Relaxed structures from a DFT study of Sn on Si's site at the Si core of the basal 30° Shockley partial in SiC (P63mc)

They can include metastable forms and reference structures, such as a clean host or a free molecule. Learned potentials proposed many of the starting structures, and made any amorphous part.

The defect in the perfect supercell (C448Si447Sn), relaxed in r2SCAN:
896
Lattice="18.6574 -20.1532 -1.5388 18.6574 20.1532 1.5388 0 0 12.3107" pbc="T T T"
Si 17.765 -17.618 0
C 17.767 -15.728 0
Si 15.99 -15.11 0
Si 21.325 -15.108 0
C 15.991 -13.223 0
C 21.324 -13.221 0
Si 14.214 -12.594 0
Si 19.546 -12.592 0
Si 24.877 -12.594 0
C 14.215 -10.7 0
C 19.546 -10.698 0
C 24.876 -10.7 0
Si 10.662 -10.079 0
Si 15.992 -10.076 0
Si 21.323 -10.075 0
Si 26.653 -10.077 0
C 10.664 -8.19 0
C 15.993 -8.188 0
C 21.323 -8.187 0
C 26.652 -8.189 0
Si 7.113 -7.562 -0.001
Si 12.44 -7.558 0
Si 17.77 -7.557 0
Si 23.099 -7.557 0
Si 28.429 -7.559 0
C 7.119 -5.668 -0.002
C 12.442 -5.664 0
C 17.77 -5.662 0
C 23.099 -5.663 0
C 28.427 -5.664 0
Si 5.345 -5.046 -0.002
Si 10.666 -5.04 0
Si 15.994 -5.039 0
Si 21.323 -5.039 0
Si 26.651 -5.04 0
Si 31.98 -5.041 0
C 5.37 -3.155 -0.015
C 10.668 -3.152 -0.001
C 15.994 -3.151 0
C 21.322 -3.15 0
C 26.65 -3.151 0
C 31.977 -3.151 0
Si 3.605 -2.526 -0.013
Si 8.893 -2.521 -0.002
Si 14.218 -2.52 0
Si 19.546 -2.519 0
Si 24.874 -2.52 0
Si 30.202 -2.52 0.001
C 3.557 -0.625 0.003
C 8.888 -0.625 0
C 14.217 -0.625 0
C 19.546 -0.625 0
C 24.875 -0.625 0
C 30.204 -0.625 0
C 35.538 -0.625 -0.003
Si 5.336 0.001 0
Si 10.664 -0.001 0
Si 15.993 -0.002 0
Si 21.322 -0.001 0
Si 26.652 -0.001 0
Si 31.981 -0.001 0
C 18.56 16.933 1.378
Si 20.436 -17.619 1.541
C 15.103 -15.737 1.539
C 20.435 -15.728 1.54
Si 18.656 -15.108 1.541
C 13.326 -13.226 1.539
C 18.657 -13.221 1.539
C 23.989 -13.223 1.54
Si 16.88 -12.592 1.539
Si 22.212 -12.592 1.539
C 11.55 -10.702 1.539
C 16.88 -10.698 1.539
C 22.211 -10.698 1.539
Si 13.327 -10.077 1.539
Si 18.657 -10.075 1.539
Si 23.988 -10.076 1.539
C 8 -8.192 1.539
C 13.328 -8.189 1.539
C 18.658 -8.187 1.539
C 23.987 -8.188 1.539
C 29.317 -8.19 1.539
Si 9.776 -7.56 1.539
Si 15.105 -7.557 1.539
Si 20.434 -7.557 1.539
Si 25.764 -7.558 1.539
C 9.779 -5.665 1.539
C 15.106 -5.663 1.539
C 20.434 -5.662 1.539
C 25.763 -5.663 1.539
C 31.093 -5.665 1.539
Si 8.004 -5.042 1.539
Si 13.329 -5.04 1.539
Si 18.658 -5.039 1.539
Si 23.987 -5.039 1.539
Si 29.316 -5.04 1.539
C 8.01 -3.153 1.539
C 13.33 -3.151 1.539
C 18.658 -3.15 1.539
C 23.986 -3.151 1.539
C 29.314 -3.151 1.539
Si 6.237 -2.522 1.539
Si 11.555 -2.52 1.539
Si 16.882 -2.52 1.539
Si 22.21 -2.52 1.539
Si 27.538 -2.52 1.539
Si 32.867 -2.52 1.539
C 6.224 -0.625 1.539
C 11.552 -0.625 1.539
C 16.881 -0.625 1.539
C 22.21 -0.625 1.539
C 27.54 -0.625 1.539
C 32.87 -0.625 1.539
C 0.889 -0.422 1.539
Si 2.686 0.049 1.539
Si 8.001 -0.001 1.539
Si 13.329 -0.002 1.539
Si 18.658 -0.002 1.539
Si 23.987 -0.001 1.539
Si 29.317 -0.001 1.539
Si 34.649 -0.002 1.539
C 2.683 1.925 1.539
C 7.999 1.888 1.539
C 13.328 1.887 1.539
C 18.658 1.887 1.539
C 23.988 1.887 1.539
C 29.318 1.888 1.539
C 34.65 1.889 1.539
Si 4.454 2.537 1.539
Si 9.775 2.519 1.539
Si 15.104 2.518 1.539
Si 20.434 2.518 1.539
Si 25.764 2.518 1.539
Si 31.095 2.519 1.539
C 4.449 4.427 1.539
C 9.774 4.413 1.539
C 15.104 4.412 1.539
C 20.434 4.412 1.539
C 25.765 4.412 1.539
C 31.095 4.414 1.539
Si 7.997 5.038 1.539
Si 13.327 5.036 1.539
Si 18.657 5.035 1.539
Si 23.988 5.036 1.539
Si 29.318 5.037 1.539
C 7.996 6.927 1.539
C 13.326 6.924 1.539
C 18.657 6.923 1.539
C 23.989 6.924 1.539
C 29.319 6.925 1.539
Si 11.549 7.556 1.539
Si 16.88 7.554 1.539
Si 22.212 7.555 1.539
Si 27.542 7.556 1.539
C 16.88 9.448 1.539
C 22.212 9.449 1.538
C 11.548 9.45 1.539
C 27.543 9.45 1.539
Si 13.325 10.073 1.539
Si 18.657 10.072 1.539
Si 23.991 10.07 1.537
C 13.324 11.962 1.539
C 18.656 11.96 1.537
C 23.994 11.955 1.535
Si 15.101 12.591 1.538
Si 20.435 12.591 1.538
C 15.1 14.487 1.538
C 20.434 14.489 1.539
Si 18.638 15.078 1.509
Si 16.843 17.626 1.505
Si 18.647 -20.104 1.556
C 18.648 -18.228 1.553
Si 17.762 -17.615 3.086
C 17.765 -15.726 3.083
Si 15.989 -15.11 3.079
Si 21.324 -15.11 3.079
C 15.99 -13.222 3.078
C 21.323 -13.223 3.078
Si 14.214 -12.594 3.078
Si 19.546 -12.592 3.078
Si 24.877 -12.594 3.079
C 14.215 -10.7 3.078
C 19.546 -10.698 3.078
C 24.876 -10.7 3.078
Si 10.662 -10.079 3.078
Si 15.992 -10.076 3.078
Si 21.323 -10.075 3.078
Si 26.653 -10.077 3.078
C 10.664 -8.19 3.078
C 15.993 -8.188 3.078
C 21.323 -8.187 3.078
C 26.652 -8.189 3.078
Si 7.113 -7.562 3.079
Si 12.44 -7.558 3.078
Si 17.769 -7.557 3.078
Si 23.099 -7.557 3.078
Si 28.429 -7.559 3.078
C 7.119 -5.668 3.08
C 12.442 -5.664 3.078
C 17.77 -5.662 3.078
C 23.099 -5.662 3.078
C 28.427 -5.664 3.077
Si 5.345 -5.046 3.08
Si 10.666 -5.04 3.078
Si 15.994 -5.039 3.078
Si 21.323 -5.039 3.078
Si 26.651 -5.04 3.078
Si 31.98 -5.041 3.078
C 5.37 -3.155 3.092
C 10.668 -3.152 3.078
C 15.994 -3.151 3.078
C 21.322 -3.15 3.078
C 26.65 -3.151 3.078
C 31.978 -3.151 3.078
Si 3.605 -2.526 3.09
Si 8.893 -2.521 3.079
Si 14.218 -2.52 3.078
Si 19.546 -2.519 3.078
Si 24.874 -2.52 3.077
Si 30.202 -2.52 3.077
C 3.557 -0.625 3.074
C 8.888 -0.625 3.078
C 14.217 -0.625 3.078
C 19.546 -0.625 3.078
C 24.875 -0.625 3.078
C 30.204 -0.625 3.078
C 35.538 -0.625 3.081
Si 5.336 0.001 3.078
Si 10.664 -0.001 3.078
Si 15.993 -0.002 3.078
Si 21.322 -0.001 3.078
Si 26.652 -0.001 3.078
Si 31.981 -0.001 3.078
C 5.335 1.891 3.078
C 10.663 1.887 3.078
C 15.993 1.887 3.078
C 21.323 1.887 3.078
C 26.653 1.887 3.078
C 31.983 1.888 3.078
Si 7.111 2.52 3.079
Si 12.44 2.518 3.078
Si 17.769 2.518 3.078
Si 23.099 2.518 3.078
Si 28.429 2.518 3.078
Si 33.76 2.521 3.078
C 7.11 4.415 3.078
C 12.439 4.412 3.078
C 17.769 4.412 3.078
C 23.1 4.412 3.078
C 28.43 4.413 3.078
Si 5.334 5.043 3.079
Si 10.662 5.037 3.078
Si 15.992 5.035 3.078
Si 21.323 5.035 3.078
Si 26.653 5.036 3.078
Si 31.983 5.038 3.078
C 10.661 6.925 3.078
C 15.992 6.923 3.078
C 21.323 6.924 3.078
C 26.654 6.924 3.078
Si 8.884 7.557 3.078
Si 14.215 7.555 3.078
Si 19.546 7.554 3.078
Si 24.877 7.554 3.078
Si 30.207 7.557 3.078
C 14.214 9.449 3.078
C 19.546 9.449 3.078
C 24.878 9.448 3.078
C 8.884 9.452 3.078
Si 10.66 10.075 3.078
Si 15.991 10.072 3.078
Si 21.324 10.072 3.078
Si 26.655 10.073 3.078
C 15.99 11.961 3.078
C 21.326 11.961 3.078
Si 12.436 12.594 3.078
Si 17.767 12.59 3.078
Si 23.113 12.579 3.078
C 17.767 14.487 3.078
C 23.128 14.461 3.078
Si 15.989 15.112 3.078
Si 21.36 15.079 3.078
C 21.516 16.934 3.078
C 15.99 17.003 3.078
Sn 19.548 17.637 3.078
Si 18.654 -20.152 4.618
C 18.655 -18.261 4.617
Si 20.433 -17.632 4.617
C 15.101 -15.737 4.617
C 20.433 -15.736 4.616
Si 18.657 -15.109 4.619
C 13.326 -13.226 4.617
C 18.658 -13.222 4.618
C 23.988 -13.226 4.617
Si 16.88 -12.593 4.617
Si 22.212 -12.593 4.617
C 11.551 -10.702 4.617
C 16.881 -10.699 4.617
C 22.211 -10.699 4.617
Si 13.327 -10.077 4.617
Si 18.658 -10.075 4.617
Si 23.988 -10.076 4.617
C 8 -8.192 4.618
C 13.328 -8.189 4.617
C 18.658 -8.187 4.617
C 23.987 -8.188 4.617
C 29.316 -8.19 4.617
Si 9.776 -7.559 4.617
Si 15.105 -7.557 4.617
Si 20.434 -7.556 4.617
Si 25.764 -7.558 4.616
C 9.779 -5.665 4.618
C 15.106 -5.663 4.617
C 20.434 -5.662 4.617
C 25.763 -5.663 4.616
C 31.091 -5.665 4.616
Si 8.004 -5.041 4.619
Si 13.33 -5.04 4.617
Si 18.658 -5.039 4.617
Si 23.987 -5.039 4.616
Si 29.315 -5.04 4.616
C 8.012 -3.152 4.622
C 13.331 -3.151 4.617
C 18.658 -3.15 4.616
C 23.986 -3.151 4.616
C 29.313 -3.151 4.616
Si 6.24 -2.521 4.625
Si 11.555 -2.52 4.617
Si 16.882 -2.52 4.617
Si 22.21 -2.519 4.616
Si 27.538 -2.52 4.616
Si 32.852 -2.521 4.626
C 0.885 -0.625 4.615
C 6.224 -0.624 4.618
C 11.553 -0.625 4.617
C 16.881 -0.625 4.617
C 22.21 -0.625 4.616
C 27.539 -0.625 4.617
C 32.868 -0.625 4.618
Si 2.666 -0.002 4.615
Si 8 0 4.617
Si 13.329 -0.002 4.617
Si 18.658 -0.002 4.617
Si 23.987 -0.001 4.616
Si 29.316 -0.001 4.617
Si 34.646 0.001 4.619
C 2.665 1.889 4.615
C 7.999 1.888 4.617
C 13.328 1.887 4.617
C 18.658 1.887 4.617
C 23.988 1.887 4.616
C 29.317 1.888 4.617
C 34.647 1.891 4.619
Si 4.443 2.521 4.616
Si 9.775 2.519 4.617
Si 15.104 2.518 4.617
Si 20.434 2.518 4.617
Si 25.764 2.518 4.616
Si 31.094 2.519 4.617
C 4.443 4.416 4.616
C 9.774 4.413 4.617
C 15.104 4.412 4.617
C 20.434 4.412 4.617
C 25.765 4.412 4.617
C 31.095 4.414 4.617
Si 7.997 5.038 4.617
Si 13.327 5.036 4.617
Si 18.657 5.035 4.617
Si 23.988 5.036 4.617
Si 29.318 5.037 4.617
C 7.996 6.926 4.617
C 13.326 6.924 4.616
C 18.657 6.923 4.616
C 23.989 6.924 4.617
C 29.319 6.926 4.617
Si 11.549 7.556 4.617
Si 16.88 7.554 4.617
Si 22.212 7.555 4.617
Si 27.542 7.556 4.617
C 16.88 9.448 4.617
C 22.212 9.449 4.617
C 11.549 9.45 4.617
C 27.543 9.45 4.617
Si 13.325 10.073 4.617
Si 18.657 10.072 4.617
Si 23.991 10.07 4.618
C 13.324 11.962 4.617
C 18.656 11.96 4.619
C 23.994 11.955 4.62
Si 15.101 12.591 4.617
Si 20.435 12.591 4.617
C 15.1 14.487 4.617
C 20.434 14.488 4.616
Si 18.638 15.078 4.646
Si 16.843 17.626 4.65
C 18.56 16.933 4.778
Si 17.767 -17.631 6.155
C 17.768 -15.736 6.155
Si 15.991 -15.113 6.155
Si 21.323 -15.114 6.155
C 15.992 -13.225 6.155
C 21.323 -13.225 6.155
Si 14.215 -12.595 6.155
Si 19.547 -12.591 6.155
Si 24.877 -12.595 6.155
C 14.216 -10.701 6.155
C 19.546 -10.698 6.155
C 24.876 -10.701 6.155
Si 10.662 -10.078 6.156
Si 15.992 -10.076 6.155
Si 21.323 -10.075 6.155
Si 26.653 -10.078 6.155
C 10.664 -8.19 6.156
C 15.993 -8.188 6.155
C 21.323 -8.187 6.155
C 26.651 -8.189 6.155
Si 7.11 -7.559 6.156
Si 12.44 -7.558 6.156
Si 17.77 -7.557 6.155
Si 23.099 -7.557 6.155
Si 28.428 -7.559 6.155
C 7.111 -5.664 6.156
C 12.442 -5.664 6.156
C 17.77 -5.662 6.155
C 23.099 -5.662 6.155
C 28.426 -5.664 6.155
Si 5.333 -5.04 6.155
Si 10.666 -5.04 6.156
Si 15.994 -5.039 6.155
Si 21.323 -5.039 6.155
Si 26.65 -5.04 6.155
Si 31.975 -5.042 6.157
C 5.336 -3.151 6.156
C 10.669 -3.151 6.157
C 15.995 -3.151 6.155
C 21.322 -3.15 6.155
C 26.649 -3.151 6.155
C 31.967 -3.153 6.161
Si 3.557 -2.52 6.155
Si 8.894 -2.52 6.158
Si 14.219 -2.52 6.155
Si 19.546 -2.519 6.155
Si 24.874 -2.52 6.155
Si 30.196 -2.52 6.158
C 3.555 -0.624 6.155
C 8.888 -0.625 6.156
C 14.217 -0.625 6.155
C 19.546 -0.625 6.155
C 24.875 -0.625 6.155
C 30.202 -0.625 6.156
C 35.535 -0.626 6.157
Si 5.333 -0.001 6.155
Si 10.665 -0.001 6.156
Si 15.993 -0.002 6.155
Si 21.323 -0.001 6.155
Si 26.651 -0.001 6.155
Si 31.979 0 6.156
C 5.331 1.888 6.155
C 10.663 1.887 6.156
C 15.993 1.887 6.155
C 21.323 1.887 6.155
C 26.652 1.887 6.155
C 31.981 1.888 6.156
Si 7.109 2.519 6.155
Si 12.44 2.518 6.156
Si 17.77 2.518 6.155
Si 23.099 2.518 6.155
Si 28.429 2.519 6.155
Si 33.757 2.521 6.156
C 7.108 4.414 6.155
C 12.439 4.412 6.155
C 17.769 4.412 6.155
C 23.1 4.412 6.155
C 28.43 4.413 6.155
Si 5.331 5.039 6.155
Si 10.662 5.037 6.156
Si 15.992 5.035 6.155
Si 21.323 5.035 6.155
Si 26.653 5.036 6.155
Si 31.982 5.038 6.156
C 10.661 6.925 6.155
C 15.992 6.923 6.155
C 21.323 6.924 6.155
C 26.654 6.924 6.156
Si 8.884 7.557 6.156
Si 14.214 7.554 6.155
Si 19.546 7.554 6.155
Si 24.877 7.554 6.156
Si 30.207 7.557 6.156
C 14.212 9.447 6.156
C 19.546 9.448 6.155
C 24.879 9.448 6.157
C 8.883 9.451 6.155
Si 10.66 10.074 6.155
Si 15.989 10.068 6.156
Si 21.323 10.072 6.155
Si 26.655 10.073 6.156
C 15.985 11.954 6.157
C 21.324 11.961 6.156
Si 12.435 12.593 6.155
Si 17.762 12.577 6.165
Si 23.102 12.592 6.155
C 17.753 14.46 6.175
C 23.102 14.488 6.155
Si 15.981 15.106 6.163
Si 21.323 15.113 6.155
C 15.957 16.997 6.176
C 21.323 17.004 6.152
Si 19.532 17.627 6.197
Si 18.654 -20.152 7.693
C 18.655 -18.261 7.693
Si 20.433 -17.632 7.694
C 15.101 -15.737 7.694
C 20.433 -15.736 7.694
Si 18.657 -15.109 7.692
C 13.326 -13.226 7.694
C 18.658 -13.222 7.693
C 23.988 -13.226 7.694
Si 16.88 -12.593 7.694
Si 22.212 -12.593 7.694
C 11.551 -10.702 7.694
C 16.881 -10.699 7.694
C 22.211 -10.699 7.694
Si 13.327 -10.077 7.694
Si 18.658 -10.075 7.694
Si 23.988 -10.076 7.694
C 7.998 -8.19 7.694
C 13.329 -8.189 7.694
C 18.658 -8.187 7.694
C 23.987 -8.188 7.694
C 29.315 -8.191 7.694
Si 9.775 -7.559 7.694
Si 15.105 -7.557 7.694
Si 20.434 -7.556 7.694
Si 25.764 -7.558 7.694
C 9.776 -5.664 7.694
C 15.106 -5.663 7.694
C 20.435 -5.662 7.694
C 25.763 -5.663 7.694
C 31.087 -5.667 7.694
Si 8 -5.04 7.694
Si 13.33 -5.039 7.694
Si 18.658 -5.039 7.694
Si 23.987 -5.039 7.694
Si 29.312 -5.04 7.694
C 8.001 -3.151 7.694
C 13.332 -3.151 7.694
C 18.658 -3.15 7.694
C 23.986 -3.15 7.694
C 29.307 -3.152 7.694
Si 6.223 -2.52 7.694
Si 11.557 -2.52 7.694
Si 16.882 -2.52 7.694
Si 22.21 -2.519 7.694
Si 27.535 -2.52 7.694
Si 32.861 -2.522 7.694
C 0.888 -0.624 7.694
C 6.222 -0.625 7.694
C 11.553 -0.625 7.694
C 16.881 -0.625 7.694
C 22.21 -0.625 7.694
C 27.538 -0.625 7.694
C 32.868 -0.626 7.694
Si 2.665 0 7.694
Si 7.999 -0.001 7.694
Si 13.329 -0.001 7.694
Si 18.658 -0.002 7.694
Si 23.987 -0.001 7.694
Si 29.315 -0.001 7.694
Si 34.645 -0.001 7.694
C 2.665 1.889 7.694
C 7.997 1.888 7.694
C 13.328 1.887 7.694
C 18.658 1.887 7.694
C 23.988 1.887 7.694
C 29.316 1.888 7.694
C 34.647 1.889 7.694
Si 4.442 2.519 7.694
Si 9.774 2.518 7.694
Si 15.105 2.518 7.694
Si 20.434 2.517 7.694
Si 25.764 2.518 7.694
Si 31.093 2.519 7.694
C 4.442 4.415 7.694
C 9.773 4.413 7.694
C 15.104 4.412 7.694
C 20.435 4.412 7.694
C 25.765 4.412 7.694
C 31.094 4.414 7.694
Si 7.996 5.037 7.694
Si 13.327 5.035 7.694
Si 18.658 5.035 7.694
Si 23.988 5.036 7.694
Si 29.318 5.037 7.694
C 7.996 6.926 7.694
C 13.326 6.924 7.694
C 18.658 6.923 7.694
C 23.988 6.924 7.694
C 29.319 6.926 7.694
Si 11.549 7.555 7.694
Si 16.88 7.553 7.694
Si 22.212 7.555 7.694
Si 27.542 7.556 7.694
C 11.548 9.45 7.694
C 16.88 9.447 7.695
C 22.212 9.449 7.694
C 27.543 9.45 7.695
Si 13.324 10.072 7.694
Si 18.658 10.068 7.696
Si 23.989 10.074 7.694
C 13.322 11.96 7.695
C 18.658 11.953 7.698
C 23.99 11.963 7.694
Si 15.098 12.589 7.696
Si 20.433 12.591 7.694
C 15.093 14.483 7.698
C 20.432 14.488 7.694
Si 18.651 15.106 7.7
C 18.649 16.997 7.719
Si 16.87 17.63 7.701
Si 17.762 -17.616 9.225
C 17.765 -15.726 9.228
Si 15.989 -15.11 9.232
Si 21.324 -15.11 9.232
C 15.99 -13.222 9.233
C 21.323 -13.223 9.232
Si 14.214 -12.594 9.233
Si 19.546 -12.592 9.233
Si 24.877 -12.594 9.232
C 14.215 -10.7 9.233
C 19.546 -10.698 9.233
C 24.876 -10.7 9.233
Si 10.662 -10.078 9.233
Si 15.992 -10.076 9.233
Si 21.323 -10.075 9.233
Si 26.653 -10.078 9.233
C 10.664 -8.19 9.232
C 15.993 -8.188 9.233
C 21.323 -8.187 9.233
C 26.652 -8.189 9.233
Si 7.11 -7.559 9.233
Si 12.44 -7.558 9.233
Si 17.77 -7.557 9.233
Si 23.099 -7.557 9.233
Si 28.428 -7.559 9.233
C 7.111 -5.664 9.233
C 12.442 -5.664 9.233
C 17.77 -5.662 9.233
C 23.099 -5.662 9.233
C 28.426 -5.664 9.234
Si 5.333 -5.04 9.233
Si 10.666 -5.04 9.232
Si 15.994 -5.039 9.233
Si 21.323 -5.039 9.233
Si 26.65 -5.04 9.233
Si 31.975 -5.042 9.231
C 5.336 -3.151 9.232
C 10.669 -3.151 9.231
C 15.995 -3.151 9.233
C 21.322 -3.15 9.233
C 26.649 -3.151 9.234
C 31.967 -3.153 9.228
Si 3.557 -2.52 9.233
Si 8.894 -2.52 9.23
Si 14.219 -2.52 9.233
Si 19.546 -2.519 9.233
Si 24.874 -2.52 9.233
Si 30.196 -2.52 9.231
C 3.555 -0.624 9.233
C 8.888 -0.625 9.232
C 14.217 -0.625 9.233
C 19.546 -0.625 9.233
C 24.875 -0.625 9.233
C 30.202 -0.625 9.233
C 35.535 -0.626 9.232
Si 5.333 -0.001 9.233
Si 10.665 -0.001 9.233
Si 15.993 -0.002 9.233
Si 21.323 -0.002 9.233
Si 26.651 -0.001 9.233
Si 31.979 0 9.232
C 5.331 1.889 9.233
C 10.663 1.887 9.233
C 15.993 1.887 9.233
C 21.323 1.887 9.233
C 26.652 1.887 9.233
C 31.981 1.888 9.232
Si 7.109 2.519 9.233
Si 12.44 2.518 9.233
Si 17.77 2.517 9.233
Si 23.099 2.518 9.233
Si 28.429 2.519 9.233
Si 33.757 2.521 9.232
C 7.108 4.414 9.233
C 12.439 4.412 9.233
C 17.769 4.412 9.233
C 23.1 4.412 9.233
C 28.43 4.413 9.233
Si 5.331 5.039 9.233
Si 10.662 5.036 9.233
Si 15.992 5.035 9.233
Si 21.323 5.035 9.233
Si 26.653 5.036 9.233
Si 31.982 5.038 9.233
C 10.661 6.925 9.233
C 15.991 6.923 9.233
C 21.324 6.923 9.233
C 26.654 6.925 9.233
Si 8.884 7.557 9.233
Si 14.214 7.554 9.233
Si 19.547 7.552 9.233
Si 24.877 7.556 9.233
Si 30.207 7.557 9.233
C 14.213 9.448 9.233
C 19.548 9.445 9.233
C 8.883 9.451 9.233
C 24.878 9.45 9.233
Si 10.659 10.074 9.233
Si 15.991 10.07 9.233
Si 21.323 10.072 9.233
Si 26.654 10.074 9.233
C 15.989 11.958 9.233
C 21.323 11.962 9.233
Si 12.434 12.592 9.233
Si 17.766 12.586 9.233
Si 23.1 12.594 9.233
C 17.762 14.48 9.233
C 23.101 14.489 9.233
Si 15.984 15.108 9.233
Si 21.322 15.113 9.233
C 15.979 16.998 9.233
C 21.324 17.003 9.233
Si 19.542 17.631 9.233
C 18.649 16.997 10.747
Si 18.647 -20.104 10.755
C 18.648 -18.228 10.758
Si 20.436 -17.619 10.769
C 15.103 -15.737 10.772
C 20.435 -15.728 10.771
Si 18.656 -15.108 10.77
C 13.326 -13.226 10.772
C 18.657 -13.221 10.771
C 23.989 -13.223 10.771
Si 16.88 -12.592 10.772
Si 22.212 -12.592 10.771
C 11.551 -10.702 10.772
C 16.88 -10.698 10.772
C 22.211 -10.698 10.772
Si 13.327 -10.077 10.772
Si 18.658 -10.075 10.772
Si 23.988 -10.076 10.772
C 8 -8.192 10.77
C 13.328 -8.189 10.772
C 18.658 -8.187 10.772
C 23.987 -8.188 10.772
C 29.316 -8.19 10.772
Si 9.776 -7.559 10.771
Si 15.105 -7.557 10.772
Si 20.434 -7.557 10.772
Si 25.764 -7.558 10.772
C 9.779 -5.665 10.771
C 15.106 -5.663 10.772
C 20.434 -5.662 10.772
C 25.763 -5.663 10.772
C 31.091 -5.665 10.772
Si 8.004 -5.041 10.77
Si 13.33 -5.04 10.772
Si 18.658 -5.039 10.772
Si 23.987 -5.039 10.772
Si 29.315 -5.04 10.772
C 8.012 -3.152 10.766
C 13.331 -3.151 10.772
C 18.658 -3.15 10.772
C 23.986 -3.151 10.772
C 29.313 -3.151 10.772
Si 6.24 -2.521 10.764
Si 11.555 -2.52 10.771
Si 16.882 -2.52 10.772
Si 22.21 -2.52 10.772
Si 27.538 -2.52 10.772
Si 32.852 -2.521 10.762
C 0.885 -0.625 10.774
C 6.224 -0.624 10.77
C 11.553 -0.625 10.772
C 16.881 -0.625 10.772
C 22.21 -0.625 10.772
C 27.539 -0.625 10.772
C 32.868 -0.625 10.77
Si 2.665 -0.002 10.773
Si 8 0 10.771
Si 13.329 -0.002 10.772
Si 18.658 -0.002 10.772
Si 23.987 -0.001 10.772
Si 29.316 -0.001 10.772
Si 34.646 0.001 10.769
C 2.665 1.889 10.773
C 7.999 1.888 10.771
C 13.328 1.887 10.772
C 18.658 1.887 10.772
C 23.988 1.887 10.772
C 29.317 1.888 10.772
C 34.647 1.891 10.77
Si 4.443 2.521 10.772
Si 9.775 2.519 10.772
Si 15.104 2.518 10.772
Si 20.434 2.517 10.772
Si 25.764 2.518 10.772
Si 31.094 2.519 10.772
C 4.443 4.416 10.772
C 9.774 4.413 10.772
C 15.104 4.412 10.772
C 20.434 4.412 10.772
C 25.765 4.412 10.772
C 31.095 4.414 10.772
Si 7.997 5.038 10.771
Si 13.327 5.035 10.772
Si 18.658 5.035 10.772
Si 23.988 5.036 10.772
Si 29.318 5.037 10.772
C 7.996 6.926 10.772
C 13.326 6.924 10.772
C 18.657 6.923 10.772
C 23.988 6.924 10.772
C 29.319 6.926 10.772
Si 11.549 7.555 10.772
Si 16.88 7.553 10.772
Si 22.212 7.555 10.772
Si 27.542 7.556 10.772
C 11.548 9.45 10.772
C 16.88 9.447 10.772
C 22.212 9.449 10.772
C 27.543 9.45 10.771
Si 13.324 10.072 10.772
Si 18.658 10.068 10.77
Si 23.989 10.074 10.772
C 13.322 11.96 10.771
C 18.658 11.953 10.768
C 23.99 11.963 10.771
Si 15.098 12.589 10.771
Si 20.433 12.591 10.772
C 15.093 14.483 10.768
C 20.432 14.488 10.772
Si 18.651 15.106 10.766
Si 16.87 17.63 10.765
C 5.335 1.891 12.311
C 10.663 1.887 12.311
C 15.993 1.887 12.311
C 21.323 1.887 12.311
C 26.653 1.887 12.311
C 31.983 1.888 12.311
Si 7.111 2.52 12.31
Si 12.44 2.518 12.311
Si 17.769 2.517 12.311
Si 23.099 2.518 12.311
Si 28.429 2.518 12.311
Si 33.76 2.521 12.31
C 7.11 4.415 12.31
C 12.439 4.412 12.311
C 17.769 4.412 12.311
C 23.1 4.412 12.311
C 28.43 4.413 12.311
Si 5.334 5.043 12.309
Si 10.662 5.037 12.311
Si 15.992 5.035 12.311
Si 21.323 5.035 12.311
Si 26.653 5.036 12.311
Si 31.983 5.038 12.311
C 10.661 6.925 12.311
C 15.991 6.923 12.311
C 21.323 6.924 12.311
C 26.654 6.924 12.311
Si 8.884 7.557 12.311
Si 14.214 7.554 12.311
Si 19.546 7.554 12.311
Si 24.877 7.554 12.31
Si 30.207 7.557 12.311
C 14.212 9.447 12.311
C 19.546 9.448 12.311
C 24.879 9.448 12.309
C 8.883 9.451 12.311
Si 10.66 10.074 12.311
Si 15.989 10.068 12.31
Si 21.323 10.072 12.311
Si 26.655 10.073 12.31
C 15.985 11.954 12.309
C 21.324 11.961 12.31
Si 12.435 12.593 12.311
Si 17.762 12.578 12.302
Si 23.102 12.592 12.311
C 17.753 14.46 12.291
C 23.102 14.488 12.311
Si 15.981 15.106 12.303
Si 21.323 15.113 12.311
C 15.957 16.997 12.29
C 21.323 17.004 12.313
Si 19.532 17.627 12.269
